Relaxed structures from a DFT study of a neutral In atom on Al's site in clean AlN(0001)-2×2 with Al adatoms

They can include metastable forms, forms that only their symmetry keeps from distorting, and reference structures, such as a clean host or a free molecule. Many lattices were held, and may come from another functional. Learned potentials proposed many of the starting structures, and made any amorphous part.

A slab (62 Al, 3 B, 9 F, 9 H, 1 In and 60 N atoms), relaxed in r2SCAN+rVV10 with the first 45 atoms held:
144
Lattice="10.7519 0 0 -5.3759 9.3114 0 0 0 27.5" pbc="T T F"
F 0.502 0.077 6
F 2.504 1.078 6
F 7.746 1.948 6
F 5.878 3.181 6
F 7.88 4.182 6
F 2.37 5.052 6
F 0.502 6.285 6
F 2.504 7.286 6
F -3.006 8.156 6
B 1.792 0 6.457
B 7.168 3.104 6.457
B 1.792 6.208 6.457
H 7.168 0 6.987
H -0.896 1.552 6.987
H 4.48 1.552 6.987
H 1.792 3.104 6.987
H -0.896 4.656 6.987
H 4.48 4.656 6.987
H -3.584 6.208 6.987
H -0.896 7.76 6.987
H 4.48 7.76 6.987
N 1.792 0 7.997
N 7.168 0 7.997
N -0.896 1.552 7.997
N 4.48 1.552 7.997
N 1.792 3.104 7.997
N 7.168 3.104 7.997
N -0.896 4.656 7.997
N 4.48 4.656 7.997
N -3.584 6.208 7.997
N 1.792 6.208 7.997
N -0.896 7.76 7.997
N 4.48 7.76 7.997
Al 3.584 0 8.585
Al 8.96 0 8.585
Al 0.896 1.552 8.585
Al 6.272 1.552 8.585
Al -1.792 3.104 8.585
Al 3.584 3.104 8.585
Al 0.896 4.656 8.585
Al 6.272 4.656 8.585
Al -1.792 6.208 8.585
Al 3.584 6.208 8.585
Al -4.48 7.76 8.585
Al 0.896 7.76 8.585
N 3.591 0 10.471
N 8.959 0 10.464
N 6.268 1.545 10.471
N 0.892 1.559 10.468
N -1.785 3.104 10.471
N 3.584 3.104 10.465
N 0.893 4.649 10.471
N 6.268 4.662 10.468
N -1.792 6.208 10.464
N 3.591 6.208 10.471
N 0.892 7.766 10.468
N 6.269 7.753 10.471
Al 1.791 0.002 11.076
Al -0.893 1.554 11.092
Al 4.481 1.551 11.094
Al 1.789 3.102 11.093
Al 7.167 3.106 11.076
Al -0.895 4.654 11.093
Al 4.483 4.657 11.093
Al 1.791 6.21 11.075
Al 7.165 6.206 11.092
Al -0.893 7.762 11.093
Al 4.481 7.758 11.093
Al 1.789 9.31 11.093
N 1.79 0.004 12.963
N -0.892 1.551 12.97
N 4.479 1.553 12.973
N 1.792 3.1 12.972
N 7.166 3.108 12.962
N -0.897 4.657 12.972
N 4.484 4.654 12.972
N 1.79 6.212 12.961
N 7.167 6.204 12.97
N -0.892 7.759 12.972
N 4.479 7.761 12.971
N 1.791 9.308 12.972
Al 8.958 0.003 13.583
Al 0.896 1.551 13.599
Al 6.276 1.554 13.579
Al 3.583 3.106 13.585
Al 8.957 3.101 13.578
Al 0.9 4.658 13.578
Al 6.273 4.655 13.599
Al -1.793 6.211 13.583
Al 3.581 6.206 13.577
Al -4.476 7.76 13.577
Al 0.897 7.758 13.599
Al -1.795 9.309 13.579
N 8.957 0.007 15.456
N 0.895 1.552 15.498
N 6.278 1.553 15.456
N 3.581 3.11 15.46
N 8.957 3.098 15.453
N 0.903 4.657 15.453
N 6.273 4.656 15.498
N -1.796 6.214 15.456
N 3.579 6.202 15.453
N -4.473 7.759 15.453
N 0.896 7.759 15.498
N -1.796 9.307 15.456
Al 7.176 0.013 16.087
Al 4.48 1.552 16.059
Al 9.839 1.552 16.091
Al 1.798 3.118 16.087
Al 7.178 3.092 16.088
Al -0.896 4.656 16.056
Al 4.465 4.658 16.087
Al -3.576 6.222 16.091
Al 1.8 6.194 16.092
Al -0.911 7.759 16.088
Al 4.48 7.759 16.056
Al -3.578 9.297 16.088
N 4.48 1.552 17.896
N -0.896 4.656 17.885
N 4.48 7.759 17.885
N 7.176 0.012 17.987
N 9.842 1.552 17.992
N 1.798 3.116 17.987
N 7.176 3.093 17.988
N 4.467 4.657 17.987
N -3.577 6.22 17.992
N 1.799 6.196 17.992
N -0.91 7.759 17.987
N -3.578 9.299 17.988
Al 0.896 1.552 18.45
Al 6.272 4.656 18.451
Al 0.896 7.76 18.452
Al 3.596 0.02 18.645
Al 6.249 1.552 18.645
Al 3.596 3.084 18.642
Al -1.775 3.131 18.656
Al 0.864 4.657 18.656
Al -1.776 6.18 18.654
Al 3.599 6.236 18.656
Al 6.24 7.759 18.656
Al 3.6 9.284 18.654
Al -0.895 4.656 20.472
Al 4.479 7.759 20.472
In 4.48 1.553 20.653

A slab (62 Al, 3 B, 9 F, 9 H, 1 In and 60 N atoms), relaxed in r2SCAN+rVV10 with the first 45 atoms held:
144
Lattice="10.7519 0 0 -5.3759 9.3114 0 0 0 27.5" pbc="T T F"
F 0.502 0.077 6
F 2.504 1.078 6
F 7.746 1.948 6
F 5.878 3.181 6
F 7.88 4.182 6
F 2.37 5.052 6
F 0.502 6.285 6
F 2.504 7.286 6
F -3.006 8.156 6
B 1.792 0 6.457
B 7.168 3.104 6.457
B 1.792 6.208 6.457
H 7.168 0 6.987
H -0.896 1.552 6.987
H 4.48 1.552 6.987
H 1.792 3.104 6.987
H -0.896 4.656 6.987
H 4.48 4.656 6.987
H -3.584 6.208 6.987
H -0.896 7.76 6.987
H 4.48 7.76 6.987
N 1.792 0 7.997
N 7.168 0 7.997
N -0.896 1.552 7.997
N 4.48 1.552 7.997
N 1.792 3.104 7.997
N 7.168 3.104 7.997
N -0.896 4.656 7.997
N 4.48 4.656 7.997
N -3.584 6.208 7.997
N 1.792 6.208 7.997
N -0.896 7.76 7.997
N 4.48 7.76 7.997
Al 3.584 0 8.585
Al 8.96 0 8.585
Al 0.896 1.552 8.585
Al 6.272 1.552 8.585
Al -1.792 3.104 8.585
Al 3.584 3.104 8.585
Al 0.896 4.656 8.585
Al 6.272 4.656 8.585
Al -1.792 6.208 8.585
Al 3.584 6.208 8.585
Al -4.48 7.76 8.585
Al 0.896 7.76 8.585
N 3.592 0.002 10.471
N 8.959 0 10.464
N 6.267 1.546 10.471
N 0.893 1.56 10.468
N -1.785 3.104 10.471
N 3.584 3.104 10.464
N 0.894 4.648 10.471
N 6.266 4.662 10.468
N -1.792 6.208 10.464
N 3.592 6.206 10.471
N 0.892 7.765 10.468
N 6.269 7.754 10.471
Al 1.792 0.004 11.075
Al 7.163 -0.001 11.092
Al -0.892 1.554 11.091
Al 4.48 1.552 11.097
Al 1.792 3.102 11.097
Al 7.165 3.106 11.075
Al -0.893 4.654 11.09
Al 4.482 4.655 11.097
Al 1.792 6.208 11.076
Al 7.164 6.205 11.091
Al -0.893 7.763 11.092
Al 4.48 7.756 11.09
N 1.791 0.006 12.962
N -0.891 1.551 12.968
N 4.478 1.556 12.976
N 1.796 3.099 12.977
N 7.163 3.108 12.962
N 4.482 4.65 12.976
N -0.893 4.657 12.967
N 1.791 6.21 12.963
N 7.166 6.203 12.968
N -0.892 7.762 12.97
N 4.478 7.758 12.967
N 1.788 9.309 12.97
Al 3.582 0.002 13.583
Al 8.958 0.001 13.571
Al 0.898 1.553 13.602
Al 6.272 1.555 13.583
Al 3.584 3.104 13.608
Al 8.956 3.103 13.568
Al 0.902 4.654 13.581
Al 6.27 4.655 13.602
Al -1.792 6.21 13.571
Al 3.583 6.201 13.581
Al -4.477 7.762 13.568
Al 0.898 7.756 13.594
N 8.955 0.002 15.441
N 8.954 3.103 15.442
N -1.791 6.213 15.441
N -4.476 7.764 15.442
N 0.892 1.553 15.501
N 6.277 1.554 15.46
N 3.584 3.104 15.489
N 0.905 4.651 15.456
N 6.273 4.66 15.501
N 3.584 6.197 15.456
N 0.898 7.756 15.494
N -1.796 9.308 15.46
Al -0.896 4.656 16.049
Al 4.479 7.76 16.049
Al 7.179 0.011 16.073
Al 4.481 1.551 16.106
Al 9.826 1.553 16.067
Al 1.804 3.117 16.126
Al 7.178 3.095 16.074
Al 4.463 4.652 16.126
Al -3.57 6.234 16.067
Al 1.805 6.186 16.08
Al -0.911 7.755 16.073
Al -3.581 9.298 16.074
N 4.549 1.433 17.93
N -0.92 4.665 17.88
N 4.484 7.785 17.88
N 9.796 1.55 17.964
N 1.687 3.109 18.003
N 7.178 3.104 17.982
N 4.528 4.75 18.003
N 1.804 6.187 17.981
N -3.552 6.259 17.964
N -0.903 7.733 17.975
N -3.589 9.303 17.982
N 1.818 9.304 17.975
Al 0.839 1.538 18.384
Al 6.313 4.698 18.385
Al 0.903 7.748 18.398
Al 6.288 1.544 18.592
Al -1.777 3.136 18.646
Al 0.836 4.664 18.642
Al -1.779 6.184 18.65
Al 3.607 6.264 18.642
Al 6.237 7.763 18.646
Al -1.792 9.294 18.592
Al 3.598 9.288 18.65
In 3.574 3.122 19.22
Al -0.923 4.666 20.476
Al 4.485 7.789 20.476
Al 4.711 1.152 20.56

A slab (62 Al, 3 B, 9 F, 9 H, 1 In and 60 N atoms), relaxed in r2SCAN+rVV10 with the first 45 atoms held:
144
Lattice="10.7519 0 0 -5.3759 9.3114 0 0 0 27.5" pbc="T T F"
F 0.502 0.077 6
F 2.504 1.078 6
F 7.746 1.948 6
F 5.878 3.181 6
F 7.88 4.182 6
F 2.37 5.052 6
F 0.502 6.285 6
F 2.504 7.286 6
F -3.006 8.156 6
B 1.792 0 6.457
B 7.168 3.104 6.457
B 1.792 6.208 6.457
H 7.168 0 6.987
H -0.896 1.552 6.987
H 4.48 1.552 6.987
H 1.792 3.104 6.987
H -0.896 4.656 6.987
H 4.48 4.656 6.987
H -3.584 6.208 6.987
H -0.896 7.76 6.987
H 4.48 7.76 6.987
N 1.792 0 7.997
N 7.168 0 7.997
N -0.896 1.552 7.997
N 4.48 1.552 7.997
N 1.792 3.104 7.997
N 7.168 3.104 7.997
N -0.896 4.656 7.997
N 4.48 4.656 7.997
N -3.584 6.208 7.997
N 1.792 6.208 7.997
N -0.896 7.76 7.997
N 4.48 7.76 7.997
Al 3.584 0 8.585
Al 8.96 0 8.585
Al 0.896 1.552 8.585
Al 6.272 1.552 8.585
Al -1.792 3.104 8.585
Al 3.584 3.104 8.585
Al 0.896 4.656 8.585
Al 6.272 4.656 8.585
Al -1.792 6.208 8.585
Al 3.584 6.208 8.585
Al -4.48 7.76 8.585
Al 0.896 7.76 8.585
N 3.591 0 10.471
N 8.96 0.001 10.464
N 6.268 1.546 10.472
N 0.892 1.559 10.466
N -1.785 3.104 10.471
N 3.584 3.104 10.464
N 0.893 4.649 10.471
N 6.268 4.663 10.469
N -1.792 6.208 10.465
N 3.592 6.208 10.472
N 0.892 7.766 10.469
N 6.269 7.753 10.471
Al 1.79 0.003 11.076
Al -0.892 1.554 11.093
Al 4.48 1.551 11.093
Al 1.788 3.101 11.093
Al 7.167 3.106 11.076
Al -0.894 4.654 11.093
Al 4.482 4.657 11.093
Al 1.791 6.209 11.075
Al 7.165 6.207 11.093
Al -0.894 7.762 11.093
Al 4.481 7.759 11.093
Al 1.79 9.31 11.093
N 1.789 0.005 12.96
N -0.891 1.551 12.969
N 4.477 1.554 12.972
N 1.791 3.1 12.969
N 7.166 3.108 12.964
N -0.896 4.656 12.972
N 4.483 4.656 12.973
N 1.791 6.211 12.963
N 7.168 6.205 12.973
N -0.893 7.759 12.973
N 4.48 7.763 12.972
N 1.791 9.309 12.973
Al 8.961 0.007 13.586
Al 0.897 1.551 13.61
Al 6.272 1.554 13.575
Al 3.578 3.107 13.586
Al 8.96 3.098 13.58
Al 0.902 4.654 13.58
Al 6.273 4.655 13.596
Al -1.792 6.208 13.58
Al 3.583 6.209 13.574
Al -4.474 7.766 13.58
Al 0.897 7.758 13.596
Al -1.8 9.31 13.581
N 8.956 0.009 15.458
N 0.896 1.552 15.498
N 6.271 1.554 15.455
N 3.579 3.112 15.458
N 8.956 3.097 15.455
N 0.905 4.657 15.454
N 6.272 4.656 15.498
N -1.791 6.208 15.458
N 3.584 6.21 15.454
N -4.471 7.761 15.454
N 0.896 7.76 15.497
N -1.797 9.305 15.455
Al 4.467 1.553 16.045
Al -0.889 4.645 16.045
Al 4.487 7.771 16.045
Al 1.79 0.003 16.13
Al 7.175 0.02 16.076
Al -0.893 1.553 16.13
Al 1.79 3.103 16.13
Al 7.176 3.086 16.076
Al 4.46 4.66 16.075
Al -3.572 6.225 16.076
Al 1.804 6.193 16.076
Al -0.916 7.758 16.076
N 4.457 1.553 17.89
N -0.884 4.637 17.89
N 4.492 7.78 17.89
N 7.135 0.016 17.988
N 9.718 1.553 17.98
N 7.135 3.089 17.99
N 1.86 3.224 17.979
N 4.483 4.693 17.988
N -3.555 6.188 17.988
N 1.822 6.229 17.988
N -0.893 7.725 17.989
N -3.515 9.193 17.98
Al 6.271 4.657 18.409
Al 0.896 7.76 18.41
Al 6.206 1.552 18.626
Al 3.597 3.117 18.599
Al 8.943 3.111 18.6
Al 0.9 4.674 18.6
Al -1.759 6.151 18.625
Al 3.617 6.266 18.626
Al 6.276 7.743 18.601
Al -1.778 9.3 18.6
Al 3.567 9.307 18.599
In 0.896 1.553 19.225
Al 4.369 1.555 20.454
Al -0.839 4.562 20.454
Al 4.533 7.854 20.453

A slab (62 Al, 3 B, 9 F, 9 H, 1 In and 60 N atoms), relaxed in r2SCAN+rVV10 with the first 45 atoms held:
144
Lattice="10.7519 0 0 -5.3759 9.3114 0 0 0 27.5" pbc="T T F"
F 0.502 0.077 6
F 2.504 1.078 6
F 7.746 1.948 6
F 5.878 3.181 6
F 7.88 4.182 6
F 2.37 5.052 6
F 0.502 6.285 6
F 2.504 7.286 6
F -3.006 8.156 6
B 1.792 0 6.457
B 7.168 3.104 6.457
B 1.792 6.208 6.457
H 7.168 0 6.987
H -0.896 1.552 6.987
H 4.48 1.552 6.987
H 1.792 3.104 6.987
H -0.896 4.656 6.987
H 4.48 4.656 6.987
H -3.584 6.208 6.987
H -0.896 7.76 6.987
H 4.48 7.76 6.987
N 1.792 0 7.997
N 7.168 0 7.997
N -0.896 1.552 7.997
N 4.48 1.552 7.997
N 1.792 3.104 7.997
N 7.168 3.104 7.997
N -0.896 4.656 7.997
N 4.48 4.656 7.997
N -3.584 6.208 7.997
N 1.792 6.208 7.997
N -0.896 7.76 7.997
N 4.48 7.76 7.997
Al 3.584 0 8.585
Al 8.96 0 8.585
Al 0.896 1.552 8.585
Al 6.272 1.552 8.585
Al -1.792 3.104 8.585
Al 3.584 3.104 8.585
Al 0.896 4.656 8.585
Al 6.272 4.656 8.585
Al -1.792 6.208 8.585
Al 3.584 6.208 8.585
Al -4.48 7.76 8.585
Al 0.896 7.76 8.585
N 3.591 0.001 10.477
N 8.961 0.001 10.464
N 6.268 1.545 10.477
N 0.889 1.559 10.465
N -1.782 3.104 10.47
N 3.584 3.104 10.47
N 0.892 4.651 10.47
N 6.269 4.665 10.465
N -1.794 6.207 10.463
N 3.59 6.209 10.47
N 0.893 7.764 10.465
N 6.268 7.751 10.47
Al 1.784 0.002 11.071
Al -0.894 1.554 11.097
Al 4.48 1.551 11.106
Al 1.782 3.102 11.089
Al 7.17 3.111 11.071
Al -0.895 4.655 11.095
Al 4.485 4.663 11.089
Al 1.791 6.209 11.079
Al 7.165 6.206 11.097
Al -0.89 7.756 11.089
Al 4.481 7.758 11.095
Al 1.792 9.304 11.089
N 1.775 0.003 12.954
N -0.894 1.551 12.979
N 4.479 1.554 13.003
N 1.776 3.101 12.964
N 7.173 3.119 12.954
N -0.897 4.657 12.973
N 4.489 4.668 12.964
N 1.79 6.211 12.97
N 7.167 6.205 12.978
N -0.887 7.746 12.964
N 4.479 7.761 12.972
N 1.799 9.296 12.964
Al 8.962 0 13.591
Al 0.897 1.551 13.607
Al 6.308 1.554 13.559
Al -1.791 3.104 13.586
Al 3.565 3.135 13.564
Al 0.894 4.66 13.587
Al 6.272 4.653 13.607
Al -1.794 6.205 13.591
Al 3.581 6.211 13.587
Al 0.896 7.759 13.606
Al 6.271 7.758 13.586
Al -1.813 9.281 13.559
N 6.466 1.553 15.412
N 3.486 3.273 15.416
N -1.891 9.143 15.412
N 0.907 1.552 15.517
N -1.767 3.105 15.465
N 6.266 4.645 15.517
N 0.881 4.678 15.465
N -1.804 6.184 15.467
N 3.571 6.231 15.465
N 6.257 7.738 15.465
N 0.89 7.769 15.516
N 3.609 9.31 15.467
Al 7.219 0.001 16.111
In 4.48 1.552 16.103
Al 9.846 1.552 16.099
Al 7.22 3.103 16.113
Al 1.765 3.15 16.113
Al -0.897 4.655 16.073
Al 4.452 4.701 16.113
Al -3.58 6.216 16.099
Al 1.796 6.199 16.1
Al -0.924 7.715 16.111
Al 4.48 7.759 16.073
Al -3.61 9.265 16.113
N -0.897 4.655 17.906
N 4.48 7.759 17.906
N 7.173 0.016 18.02
N 9.839 1.552 18.003
N 1.801 3.117 18.022
N 7.173 3.088 18.022
N 4.464 4.653 18.022
N -3.577 6.222 18.002
N 1.799 6.194 18.004
N -0.913 7.763 18.02
N -3.574 9.299 18.022
N 4.479 1.552 18.157
Al 0.891 1.551 18.452
Al 6.274 4.659 18.453
Al 0.897 7.757 18.453
Al -1.772 3.13 18.68
Al 0.861 4.661 18.681
Al -1.78 6.176 18.679
Al 3.596 6.24 18.681
Al 6.238 7.754 18.68
Al 3.604 9.285 18.679
Al 6.284 1.552 18.776
Al 3.577 3.115 18.776
Al -1.799 9.3 18.777
Al -0.899 4.656 20.498
Al 4.48 7.761 20.498
Al 4.48 1.551 20.581

A slab (62 Al, 3 B, 9 F, 9 H, 1 In and 60 N atoms), relaxed in r2SCAN+rVV10 with the first 45 atoms held:
144
Lattice="10.7519 0 0 -5.3759 9.3114 0 0 0 27.5" pbc="T T F"
F 0.502 0.077 6
F 2.504 1.078 6
F 7.746 1.948 6
F 5.878 3.181 6
F 7.88 4.182 6
F 2.37 5.052 6
F 0.502 6.285 6
F 2.504 7.286 6
F -3.006 8.156 6
B 1.792 0 6.457
B 7.168 3.104 6.457
B 1.792 6.208 6.457
H 7.168 0 6.987
H -0.896 1.552 6.987
H 4.48 1.552 6.987
H 1.792 3.104 6.987
H -0.896 4.656 6.987
H 4.48 4.656 6.987
H -3.584 6.208 6.987
H -0.896 7.76 6.987
H 4.48 7.76 6.987
N 1.792 0 7.997
N 7.168 0 7.997
N -0.896 1.552 7.997
N 4.48 1.552 7.997
N 1.792 3.104 7.997
N 7.168 3.104 7.997
N -0.896 4.656 7.997
N 4.48 4.656 7.997
N -3.584 6.208 7.997
N 1.792 6.208 7.997
N -0.896 7.76 7.997
N 4.48 7.76 7.997
Al 3.584 0 8.585
Al 8.96 0 8.585
Al 0.896 1.552 8.585
Al 6.272 1.552 8.585
Al -1.792 3.104 8.585
Al 3.584 3.104 8.585
Al 0.896 4.656 8.585
Al 6.272 4.656 8.585
Al -1.792 6.208 8.585
Al 3.584 6.208 8.585
Al -4.48 7.76 8.585
Al 0.896 7.76 8.585
N 6.27 1.546 10.471
N 0.893 1.559 10.472
N -1.786 3.104 10.469
N 3.583 3.104 10.469
N 0.893 4.648 10.476
N 6.269 4.662 10.468
N -1.793 6.209 10.464
N 3.592 6.209 10.469
N 0.891 7.767 10.468
N 6.267 7.751 10.471
N -1.784 9.31 10.469
N 3.583 9.31 10.464
Al 4.483 1.547 11.091
Al -0.897 1.553 11.089
Al 1.789 3.102 11.104
Al 7.167 3.106 11.078
Al -0.899 4.655 11.09
Al 4.484 4.661 11.091
Al 1.793 6.213 11.073
Al 7.165 6.205 11.094
Al -0.893 7.761 11.096
Al 4.48 7.757 11.097
Al -3.583 9.31 11.072
Al 1.789 9.309 11.093
N 4.485 1.545 12.966
N 9.849 1.55 12.964
N 1.792 3.101 12.997
N 7.166 3.108 12.968
N -0.906 4.658 12.966
N 4.488 4.663 12.967
N 1.795 6.22 12.957
N 7.167 6.203 12.971
N -0.893 7.758 12.977
N 4.478 7.758 12.979
N -3.582 9.306 12.955
N 1.79 9.307 12.972
Al 3.579 0 13.584
Al 8.956 0.001 13.585
Al 0.886 1.532 13.586
Al 6.278 1.552 13.581
Al 3.604 3.106 13.574
Al 8.959 3.101 13.584
Al 0.888 4.676 13.568
Al 6.274 4.655 13.603
Al -1.797 6.212 13.587
Al 3.579 6.202 13.59
Al -4.476 7.758 13.58
Al 0.897 7.76 13.603
N 3.747 3.11 15.427
N 0.82 4.801 15.424
N 3.576 0.003 15.468
N 0.816 1.412 15.458
N 6.304 1.545 15.46
N -1.786 3.099 15.468
N 6.294 4.66 15.507
N -1.814 6.232 15.463
N 3.574 6.191 15.478
N 6.271 7.738 15.458
N 0.889 7.781 15.506
N 3.566 9.3 15.461
Al 7.178 0.011 16.09
Al 4.52 1.539 16.074
Al 9.817 1.527 16.103
Al 7.183 3.089 16.092
Al -0.927 4.684 16.074
Al 4.502 4.665 16.117
Al -3.58 6.222 16.09
Al 1.788 6.231 16.117
Al -0.916 7.766 16.092
Al 4.477 7.755 16.057
Al -3.586 9.265 16.103
In 1.8 3.12 16.243
N 4.477 1.559 17.916
N -0.886 4.656 17.915
N 4.48 7.759 17.894
N 7.181 0.006 17.986
N 9.838 1.554 18.009
N 7.179 3.087 17.995
N 4.466 4.646 18.037
N -3.586 6.222 17.987
N 1.791 6.19 18.037
N -0.915 7.76 17.994
N -3.573 9.297 18.009
N 1.785 3.09 18.397
Al 6.288 4.653 18.465
Al 0.886 7.772 18.467
Al 0.854 1.479 18.612
Al 3.605 0.027 18.661
Al 6.26 1.542 18.658
Al -1.779 3.135 18.661
Al -1.794 6.192 18.658
Al 3.603 6.241 18.667
Al 6.243 7.753 18.652
Al 3.592 9.283 18.652
Al 3.656 3.064 18.811
Al 0.826 4.698 18.811
Al 4.586 1.452 20.527
Al -1.033 4.697 20.527
Al 4.501 7.797 20.482

A slab (62 Al, 3 B, 9 F, 9 H, 1 In and 60 N atoms), relaxed in r2SCAN+rVV10 with the first 45 atoms held:
144
Lattice="10.7519 0 0 -5.3759 9.3114 0 0 0 27.5" pbc="T T F"
F 0.502 0.077 6
F 2.504 1.078 6
F 7.746 1.948 6
F 5.878 3.181 6
F 7.88 4.182 6
F 2.37 5.052 6
F 0.502 6.285 6
F 2.504 7.286 6
F -3.006 8.156 6
B 1.792 0 6.457
B 7.168 3.104 6.457
B 1.792 6.208 6.457
H 7.168 0 6.987
H -0.896 1.552 6.987
H 4.48 1.552 6.987
H 1.792 3.104 6.987
H -0.896 4.656 6.987
H 4.48 4.656 6.987
H -3.584 6.208 6.987
H -0.896 7.76 6.987
H 4.48 7.76 6.987
N 1.792 0 7.997
N 7.168 0 7.997
N -0.896 1.552 7.997
N 4.48 1.552 7.997
N 1.792 3.104 7.997
N 7.168 3.104 7.997
N -0.896 4.656 7.997
N 4.48 4.656 7.997
N -3.584 6.208 7.997
N 1.792 6.208 7.997
N -0.896 7.76 7.997
N 4.48 7.76 7.997
Al 3.584 0 8.585
Al 8.96 0 8.585
Al 0.896 1.552 8.585
Al 6.272 1.552 8.585
Al -1.792 3.104 8.585
Al 3.584 3.104 8.585
Al 0.896 4.656 8.585
Al 6.272 4.656 8.585
Al -1.792 6.208 8.585
Al 3.584 6.208 8.585
Al -4.48 7.76 8.585
Al 0.896 7.76 8.585
N 8.96 0 10.466
N 0.884 1.548 10.462
N 6.281 1.543 10.465
N -1.784 3.104 10.478
N 3.584 3.105 10.488
N 0.884 4.659 10.465
N 6.281 4.665 10.462
N -1.792 6.208 10.466
N 3.587 6.22 10.465
N 0.892 7.766 10.475
N 6.268 7.753 10.478
N -1.789 9.299 10.465
Al 1.791 0.002 11.082
Al 4.497 1.523 11.075
Al 9.853 1.551 11.1
Al 1.757 3.102 11.075
Al 7.166 3.106 11.082
Al -0.901 4.657 11.102
Al 4.499 4.685 11.075
Al -3.582 6.21 11.101
Al 1.791 6.209 11.082
Al -0.892 7.755 11.101
Al 4.482 7.764 11.102
Al 1.794 9.305 11.101
N 4.573 1.392 12.927
N 1.603 3.1 12.927
N 4.579 4.818 12.927
N 1.796 0.013 12.979
N 9.829 1.544 12.984
N 7.154 3.107 12.979
N -0.926 4.663 12.987
N -3.563 6.227 12.984
N 1.796 6.2 12.98
N -0.882 7.729 12.985
N 4.489 7.789 12.987
N 1.811 9.284 12.985
Al 8.958 0.003 13.606
Al 0.854 1.537 13.618
Al 6.308 1.522 13.6
In 3.582 3.108 13.628
Al 8.948 3.101 13.595
Al 0.857 4.67 13.601
Al 6.306 4.685 13.618
Al -1.793 6.21 13.606
Al 3.592 6.248 13.601
Al 0.902 7.749 13.615
Al -4.471 7.769 13.595
Al -1.784 9.266 13.6
N 8.957 0.006 15.484
N 6.275 1.548 15.485
N 0.896 1.556 15.528
N 8.95 3.097 15.478
N 0.903 4.65 15.487
N 6.269 4.658 15.528
N -1.795 6.213 15.484
N 3.586 6.199 15.487
N -4.469 7.765 15.478
N 0.901 7.752 15.524
N -1.789 9.307 15.485
N 3.581 3.11 15.718
Al 7.179 0.009 16.12
Al 9.836 1.554 16.119
Al 7.171 3.089 16.121
Al -0.901 4.654 16.084
Al -3.575 6.226 16.119
Al 1.804 6.187 16.126
Al -0.908 7.755 16.12
Al 4.485 7.763 16.084
Al -3.571 9.302 16.121
Al 4.495 1.527 16.15
Al 1.771 3.117 16.189
Al 4.48 4.681 16.189
N -0.896 4.652 17.917
N 4.484 7.758 17.917
N 7.18 0.006 18.021
N 4.495 1.528 17.974
N 9.838 1.552 18.017
N 7.175 3.085 18.025
N -3.574 6.223 18.018
N 1.805 6.186 18.034
N -0.906 7.753 18.021
N -3.57 9.297 18.025
N 1.78 3.106 18.089
N 4.485 4.668 18.089
Al 0.883 1.531 18.506
Al 6.298 4.657 18.507
Al 0.899 7.755 18.475
Al 3.6 0.005 18.715
Al 6.26 1.541 18.715
Al -1.776 3.129 18.682
Al 3.605 3.068 18.708
Al 0.852 4.66 18.716
Al -1.778 6.179 18.681
Al 3.603 6.249 18.716
Al 6.243 7.759 18.682
Al 3.602 9.285 18.68
Al 4.493 1.53 20.528
Al -0.934 4.662 20.513
Al 4.494 7.796 20.513
